Relaxed point defects in Li2InGaS4 (P21)

Each is one defect in a periodic cell, named by the atoms that it adds and removes. Nearby atoms may have rearranged, and its site needn't be the most stable one. Unless it was free, the lattice is the bulk crystal's, which may come from another functional.

One interstitial Li atom (Ga2In2Li5S8, net moment 1 μB), relaxed in r2SCAN with the lattice free:
17
Lattice="-0.071 6.3539 -0.0438 -0.1198 -0.0484 7.0403 7.9364 -0.0905 -0.1096" pbc="T T T"
S 4.953 2.544 0.271
Li 0.973 6.151 0.507
In 5.303 -0.028 0.645
S 0.868 2.218 0.802
Li 4.884 2.961 2.657
S 0.785 5.344 2.82
Ga 0.845 3.054 2.965
S 4.878 5.372 3.088
S 6.926 2.057 3.849
Ga 6.906 6.088 3.847
S 2.729 2.361 4.064
Li 2.753 6.251 4.051
Li 4.846 4.373 5.281
S 6.999 5.268 5.958
Li 6.975 2.832 6.216
S 2.917 5.522 6.396
In 2.584 3.052 6.491
